Relaxed surfaces of IrPtMg3LiGa2 (P-4m2)

Miller indices refer to the conventional cell with roughly a = 4.4 Å, c = 6.2 Å. A slab's termination, or an adsorbate's site, needn't be the most stable one. Unless it was free, the lattice is the bulk crystal's, which may come from another functional.

A (113) slab (28 Ga, 14 Ir, 14 Li, 42 Mg and 14 Pt atoms), relaxed in r2SCAN+rVV10:
112
Lattice="6.0662 0 0 0 22.4477 0 0 0 26.75" pbc="T T F"
Li 4.232 4.97 6.619
Mg 3.041 0.008 7.272
Mg 0.598 20.486 7.444
Mg 4.365 13.594 7.538
Ir 0.251 0.593 7.647
Mg 1.737 2.82 7.685
Ga 1.571 13.835 7.66
Ga 4.675 2.442 7.757
Mg 3.532 8.886 7.801
Li 6.031 15.948 7.874
Pt 2.94 15.89 8.254
Mg 4.521 18.281 8.273
Pt 6.006 4.565 8.489
Mg 1.674 6.569 8.523
Ga 1.396 18.06 8.537
Ga 4.484 6.618 8.768
Mg 1.493 10.863 8.812
Ir 6.005 8.658 9.135
Ir 2.852 20.15 9.087
Ga 4.622 10.881 9.247
Pt 6.057 13.046 9.478
Mg 4.716 22.065 9.496
Ga 1.445 22.215 9.611
Li 2.911 13.032 9.816
Pt 3.047 1.781 9.861
Li 0.031 2.023 9.903
Ga 4.519 15.225 10.12
Mg 4.274 4.073 10.243
Mg 1.373 15.251 10.211
Ga 1.501 4.123 10.477
Mg 3.04 17.462 10.546
Ir 5.871 17.399 10.712
Mg 6.031 6.294 10.901
Ga 1.632 8.492 10.949
Mg 1.225 19.681 11.036
Ga 4.492 19.72 11.044
Ir 2.964 6.251 11.118
Mg 4.391 8.591 11.132
Li 0.155 10.64 11.192
Pt 2.92 10.798 11.398
Li 2.937 21.772 11.617
Mg 4.619 12.789 11.734
Pt 6.012 21.901 11.815
Ga 1.402 12.94 11.92
Ga 4.456 1.605 12.024
Mg 1.518 1.605 12.07
Ir 3.024 15.046 12.411
Mg 5.869 15.148 12.52
Ir 5.947 3.785 12.608
Mg 3.054 3.854 12.747
Ga 1.454 17.243 12.799
Mg 4.364 17.423 12.959
Ga 4.506 6.053 13.215
Mg 1.376 6.041 13.26
Li 2.9 8.229 13.375
Pt 5.916 8.229 13.375
Pt 2.721 19.453 13.375
Li 6.029 19.453 13.375
Mg 1.376 10.417 13.49
Ga 4.506 10.406 13.536
Mg 4.364 21.483 13.792
Mg 3.054 12.605 14.003
Ga 1.454 21.664 13.951
Ir 5.947 12.674 14.142
Mg 5.869 1.31 14.23
Ir 3.024 1.413 14.339
Mg 1.518 14.854 14.68
Ga 4.456 14.854 14.726
Ga 1.402 3.519 14.83
Pt 6.012 17.005 14.935
Mg 4.619 3.67 15.016
Li 2.937 17.135 15.133
Pt 2.92 5.66 15.352
Li 0.155 5.819 15.558
Mg 4.391 7.868 15.618
Ir 2.964 10.208 15.632
Mg 1.225 19.226 15.714
Ga 4.492 19.187 15.706
Ga 1.632 7.967 15.801
Mg 6.031 10.165 15.849
Ir 5.871 21.507 16.038
Mg 3.04 21.445 16.204
Ga 1.501 12.336 16.273
Mg 1.373 1.208 16.539
Mg 4.274 12.386 16.507
Ga 4.519 1.234 16.63
Li 0.031 14.436 16.847
Li 2.911 3.427 16.934
Pt 3.047 14.677 16.889
Ga 1.445 16.692 17.139
Pt 6.057 3.413 17.272
Mg 4.716 16.842 17.254
Ga 4.622 5.578 17.503
Ir 6.005 7.801 17.615
Ir 2.852 18.756 17.663
Mg 1.493 5.596 17.938
Ga 4.484 9.841 17.982
Mg 1.674 9.89 18.227
Ga 1.396 20.847 18.213
Pt 6.006 11.894 18.262
Pt 2.94 0.569 18.496
Mg 4.521 20.626 18.477
Li 6.031 0.511 18.876
Mg 3.532 7.573 18.949
Ga 4.675 14.017 18.993
Ga 1.571 2.624 19.09
Mg 1.737 13.639 19.065
Ir 0.251 15.865 19.103
Mg 4.365 2.865 19.212
Mg 0.598 18.42 19.306
Mg 3.041 16.451 19.478
Li 4.232 11.489 20.131

A (102) slab (30 Ga, 15 Ir, 15 Li, 45 Mg and 15 Pt atoms), relaxed in r2SCAN+rVV10 with the first 36 atoms held:
120
Lattice="10.8063 0 0 0 12.8684 0 0 0 27.4502" pbc="T T F"
Li 2.588 0 12.394
Ga 5.276 0 12.377
Ir 7.991 0 12.394
Li 2.588 4.289 12.394
Ga 5.276 4.289 12.377
Ir 7.991 4.289 12.394
Li 2.588 8.579 12.394
Ga 5.276 8.579 12.377
Ir 7.991 8.579 12.394
Mg 10.747 0 12.465
Mg 10.747 4.289 12.465
Mg 10.747 8.579 12.465
Mg 3.533 2.145 13.628
Mg 3.533 6.434 13.628
Mg 3.533 10.724 13.628
Pt 0.885 2.145 13.699
Mg 6.289 2.145 13.699
Ga 9.004 2.145 13.716
Pt 0.885 6.434 13.699
Mg 6.289 6.434 13.699
Ga 9.004 6.434 13.716
Pt 0.885 10.724 13.699
Mg 6.289 10.724 13.699
Ga 9.004 10.724 13.716
Ga 1.871 0 14.985
Ir 4.586 0 15.003
Li 9.989 0 15.003
Ga 1.871 4.289 14.985
Ir 4.586 4.289 15.003
Li 9.989 4.289 15.003
Ga 1.871 8.579 14.985
Ir 4.586 8.579 15.003
Li 9.989 8.579 15.003
Mg 7.342 0 15.074
Mg 7.342 4.289 15.074
Mg 7.342 8.579 15.074
Mg 3.235 10.724 6.407
Mg 6.823 9.056 7.205
Mg 6.823 12.391 7.205
Li 7.406 4.289 7.285
Li 9.684 0.227 7.419
Li 9.684 8.352 7.419
Ir 4.178 0.068 7.543
Ir 4.178 8.511 7.543
Ga 1.714 0.095 7.622
Ga 1.714 8.483 7.622
Ga 5.752 1.975 7.901
Ga 5.752 6.604 7.901
Mg 3.053 2.482 8.245
Mg 3.053 6.097 8.245
Mg 0.181 10.724 8.317
Pt 8.344 10.724 8.526
Mg 0.074 2.713 8.615
Mg 0.074 5.866 8.615
Ga 4.785 10.724 8.6
Pt 8.127 2.071 8.666
Pt 8.127 6.508 8.666
Mg 4.717 4.289 9.66
Ir 0.409 0.102 9.815
Li 5.779 0.055 9.779
Ir 1.9 4.289 9.843
Ga 8.513 4.289 9.799
Ir 0.409 8.476 9.815
Li 5.779 8.524 9.779
Ga 8.577 8.623 9.871
Mg 3.144 8.7 9.892
Mg 3.144 12.747 9.892
Ga 8.577 12.824 9.871
Mg 6.784 2.264 10.929
Mg 6.784 6.315 10.929
Mg 6.938 10.724 10.925
Mg 9.744 10.724 10.999
Ga 1.583 2.096 11.053
Pt 4.168 2.089 11.122
Mg 9.555 2.098 11.106
Ga 1.583 6.483 11.053
Pt 4.168 6.49 11.122
Mg 9.555 6.481 11.106
Ga 1.594 10.724 11.075
Pt 4.303 10.724 11.171
Ga 5.088 2.175 16.238
Ga 5.088 6.404 16.238
Mg 0.011 10.724 16.246
Ga 5.504 10.724 16.239
Pt 8.465 2.118 16.299
Pt 8.465 6.461 16.299
Mg 2.835 10.724 16.264
Mg 0.461 2.227 16.372
Mg 0.461 6.352 16.372
Pt 8.128 10.724 16.387
Li 6.152 0.038 17.437
Mg 3.452 0.279 17.416
Mg 3.312 4.289 17.361
Li 6.169 4.289 17.422
Ga 9.208 4.289 17.444
Mg 3.452 8.299 17.416
Li 6.152 8.541 17.437
Ga 9.092 8.621 17.539
Ga 9.092 12.826 17.539
Ir 0.842 8.645 17.76
Ir 0.842 12.802 17.76
Ir 0.815 4.289 18.456
Pt 4.489 10.724 18.548
Ga 2.022 2.074 18.815
Pt 4.592 2.311 18.767
Pt 4.592 6.268 18.767
Ga 2.022 6.505 18.815
Ga 2.021 10.724 18.832
Mg 7.224 2.067 18.866
Mg 7.224 6.512 18.866
Mg 7.106 10.724 18.926
Mg 10.182 10.724 19.042
Mg 10.091 2.014 19.059
Mg 10.091 6.565 19.059
Ir 8.384 4.289 19.682
Mg 4.704 0.01 20.045
Ga 5.904 4.289 19.96
Mg 4.704 8.568 20.045
Li 3.171 4.289 20.163
Mg 10.665 4.289 20.867
